Relaxed surfaces of Al2S3 (I41/amd)

Miller indices refer to the conventional cell with roughly a = 7.0 Å, c = 30.0 Å. A slab's termination, or an adsorbate's site, needn't be the most stable one. Unless it was free, the lattice is the bulk crystal's, which may come from another functional.

A (001) slab (16 Al and 24 S atoms), relaxed in r2SCAN+rVV10:
40
Lattice="7.0269 0 0 0 7.0269 0 0 0 26.5716" pbc="T T F"
S 0 3.708 6.833
S 0 6.833 6.833
S 3.513 3.667 7.174
S 3.513 6.873 7.174
Al 1.773 5.27 7.326
Al 5.254 5.27 7.326
Al 0 1.757 8.02
Al 3.513 0.051 9.516
S 1.784 1.757 9.507
S 5.242 1.757 9.507
Al 3.513 3.462 9.516
S 1.835 5.27 9.63
S 5.192 5.27 9.63
Al 0 5.27 10.947
S 3.513 0.098 11.866
S 3.513 3.415 11.866
Al 1.894 1.757 11.968
Al 5.133 1.757 11.968
S 0 0.144 12.154
S 0 3.369 12.154
S 1.613 1.757 14.417
S 5.414 1.757 14.417
Al 0 3.651 14.604
Al 0 6.89 14.604
S 1.659 5.27 14.706
S 5.368 5.27 14.706
Al 3.513 1.757 15.624
S 3.513 3.591 16.941
S 3.513 6.949 16.941
S 0 3.541 17.065
Al 1.705 5.27 17.055
Al 5.322 5.27 17.055
S 0 6.999 17.065
Al 0 1.757 18.552
Al 3.513 3.53 19.246
Al 3.513 7.011 19.246
S 1.91 5.27 19.398
S 5.117 5.27 19.398
S 1.951 1.757 19.738
S 5.076 1.757 19.738

A (110) slab (48 Al and 72 S atoms), relaxed in r2SCAN+rVV10:
120
Lattice="9.9375 0 0 -4.9687 14.9323 0 0 0 28.8262" pbc="T T F"
S 4.98 2.299 7.81
S 7.713 4.954 7.855
S 2.595 0.156 8.024
S -0.098 7.292 8.026
S 2.641 9.945 7.98
S 4.832 12.281 7.986
S 0.301 12.658 8.116
S 7.361 0.284 8.214
S 5.144 7.478 8.15
S -2.523 9.788 8.164
S 2.336 4.717 8.271
Al 5.024 0.06 8.353
S -0.157 2.563 8.373
Al -2.463 7.403 8.39
Al 2.801 2.468 8.506
Al 7.342 2.68 8.478
Al -0.01 4.916 8.453
Al 5.073 9.823 8.478
Al 2.56 12.155 8.567
Al -3.734 13.645 9.237
Al 1.205 8.709 9.25
Al 4.987 7.462 10.5
Al -2.525 9.964 10.495
Al 0.074 12.442 10.492
S 2.538 7.447 10.638
S -2.37 12.384 10.65
Al 2.504 14.894 10.554
Al -0.091 2.406 10.726
Al 2.622 5.048 10.678
S 4.955 5.112 10.698
S -2.491 7.486 10.714
S 5.096 9.816 10.731
S -0.073 10.031 10.688
S 0.051 14.889 10.698
S 4.924 14.92 10.686
S 7.455 2.361 10.786
S 2.427 2.565 10.763
S 0.106 4.849 10.774
S 2.41 12.562 10.757
Al 3.762 1.277 12.031
Al -1.221 6.156 11.997
Al 4.865 5.053 13.024
S 7.487 0.008 13.105
S -0.106 2.292 13.064
S 2.566 5.156 13.051
Al 2.519 7.492 13.103
S 4.949 7.459 13.103
S -2.354 10.066 13.068
S -0.104 12.338 13.057
Al 4.964 14.881 13.142
Al 7.519 2.414 13.194
S 0.063 7.515 13.235
S 2.429 9.828 13.185
S 5.063 12.555 13.214
S 5.074 2.594 13.299
S 7.349 4.866 13.25
Al 0.108 9.932 13.274
Al -2.553 12.466 13.31
S -2.526 14.88 13.253
Al 6.209 8.823 14.402
Al 1.24 13.576 14.424
S 5.074 4.872 15.527
Al 2.416 9.932 15.517
S 7.349 2.6 15.576
Al 7.519 5.052 15.632
S 2.443 7.518 15.573
S 0.095 9.843 15.612
Al 5.077 12.467 15.552
S -2.54 12.57 15.642
S -4.905 14.883 15.591
S 4.949 0.007 15.723
S -2.45 7.458 15.721
Al -0.004 7.517 15.684
Al -2.45 14.907 15.723
S 2.566 2.31 15.775
Al 4.865 2.413 15.802
S -0.106 5.175 15.762
S 4.865 10.061 15.769
S 2.614 12.332 15.758
Al 8.717 1.31 16.829
Al 3.762 6.189 16.796
S 7.455 5.105 18.041
Al 2.622 2.418 18.148
S 4.955 2.354 18.128
S 0.106 2.617 18.052
S 2.427 4.902 18.063
Al -0.091 5.061 18.101
S -0.044 7.478 18.14
S 5.019 7.51 18.128
S -2.558 9.836 18.07
S 4.896 12.367 18.139
S 0.127 12.582 18.096
S 2.478 14.912 18.112
S 2.538 0.019 18.188
S 2.599 10.014 18.177
Al 4.987 0.004 18.326
Al -2.464 7.505 18.272
Al 5.043 9.957 18.334
Al 2.444 12.435 18.332
Al 1.234 8.753 19.589
Al -3.763 13.69 19.576
Al 7.342 4.786 20.348
Al 2.801 4.998 20.32
Al -2.409 10.243 20.259
Al 0.104 12.575 20.348
Al 7.474 0.063 20.437
Al -0.01 2.55 20.374
S -0.157 4.903 20.453
Al 5.024 7.407 20.474
S 2.336 2.749 20.556
S 7.361 7.182 20.612
S 5.27 9.74 20.71
S 2.446 12.611 20.662
S 0.176 14.92 20.676
S 9.839 0.174 20.801
S 2.595 7.31 20.802
S -0.137 10.118 20.84
S -2.328 12.453 20.846
S 7.713 2.512 20.971
S 4.98 5.167 21.017

A (112) slab (48 Al and 72 S atoms), relaxed in r2SCAN+rVV10:
120
Lattice="9.9375 0 0 0 15.7372 0 0 0 28.1434" pbc="T T F"
S 9.744 5.616 6.772
S 5.394 5.658 6.976
Al 7.658 5.924 7.45
S 7.849 15.53 7.619
S 2.645 7.865 7.697
S 2.242 0.048 7.877
S 7.39 8.063 8.041
Al 5.046 7.725 8.15
Al 9.896 0.199 8.275
S 0.155 2.451 8.395
Al 1.114 6.324 8.422
S 4.771 10.121 8.4
S 4.813 2.453 8.579
S 0.25 10.292 8.689
Al 2.492 2.216 8.822
Al 2.522 9.794 8.941
Al 4.997 4.743 9.157
S 7.587 12.519 9.221
S 2.54 4.635 9.29
S 7.42 4.737 9.448
S 2.352 12.629 9.42
Al 9.928 12.421 9.63
Al 7.399 14.828 9.709
Al 6.191 10.914 10.019
Al 2.467 14.874 10.047
Al 8.77 3.035 10.086
S 5.031 6.873 10.234
Al 7.336 7.148 10.213
S 9.922 14.738 10.215
S 5 14.995 10.208
S 9.839 7.104 10.283
Al 4.969 1.576 10.761
S 7.408 1.384 10.89
Al 0.1 9.426 10.898
S 2.588 1.527 10.994
S 7.554 9.367 11.082
S 2.429 9.495 11.156
S 4.912 3.844 11.613
Al 2.518 11.79 11.647
Al 2.516 4.003 11.671
S 4.938 11.806 11.721
S 0.103 3.895 11.754
S 0.065 11.71 11.824
S 2.604 14.054 12.41
S 7.385 14.274 12.407
S 2.442 6.165 12.472
S 7.563 6.398 12.52
Al 4.965 14.109 12.49
Al 0.116 6.202 12.57
S 5.114 0.709 13.165
S 9.827 8.571 13.224
Al 7.554 0.773 13.286
Al 6.18 4.755 13.282
S 9.858 0.887 13.448
Al 7.372 8.691 13.447
S 5.054 8.812 13.406
Al 8.687 12.714 13.375
S 2.449 3.17 13.969
Al 0.017 3.144 14.081
S 7.51 3.064 14.065
Al 4.985 11.049 14.062
S 2.541 11.129 14.078
S 7.418 11.023 14.174
S 0.085 5.381 14.738
Al 2.403 5.502 14.696
S 4.889 13.306 14.696
Al 3.718 1.479 14.768
S 4.858 5.622 14.92
Al 1.211 9.438 14.861
Al 2.586 13.42 14.858
S 0.146 13.484 14.979
S 2.594 7.795 15.624
Al 5.085 7.991 15.574
S 7.573 0.139 15.734
Al 9.934 0.084 15.653
S 7.41 8.028 15.672
S 2.417 15.657 15.736
S 5.034 2.483 16.32
S 9.907 2.387 16.422
S 5.072 10.298 16.39
Al 7.487 2.403 16.496
Al 7.485 10.19 16.472
S 9.88 10.349 16.531
S 7.398 4.698 16.987
S 2.586 4.826 17.062
S 7.556 12.666 17.149
Al 5.069 4.767 17.245
S 2.439 12.81 17.254
Al 0 12.617 17.382
Al 2.367 7.045 17.931
S 4.87 7.089 17.86
S 0.062 7.32 17.91
S 0.032 14.936 17.935
S 4.954 15.193 17.929
Al 1.223 3.279 18.125
Al 3.801 11.159 18.058
Al 7.436 15.057 18.096
Al 2.43 15.102 18.435
Al 4.96 1.773 18.513
S 7.32 1.565 18.723
S 2.451 9.456 18.696
S 2.619 1.674 18.923
S 7.509 9.558 18.853
Al 0.028 9.45 18.987
Al 7.49 4.4 19.202
Al 7.461 11.977 19.322
S 5.219 3.901 19.454
S 9.781 11.74 19.565
S 9.74 4.073 19.743
Al 6.083 7.869 19.722
S 5.124 11.743 19.749
Al 4.928 13.994 19.868
Al 0.077 6.468 19.993
S 2.421 6.13 20.102
S 7.211 14.145 20.266
S 7.614 6.328 20.447
S 2.88 14.401 20.524
Al 2.689 8.269 20.693
S 0.426 8.535 21.167
S 4.776 8.577 21.371
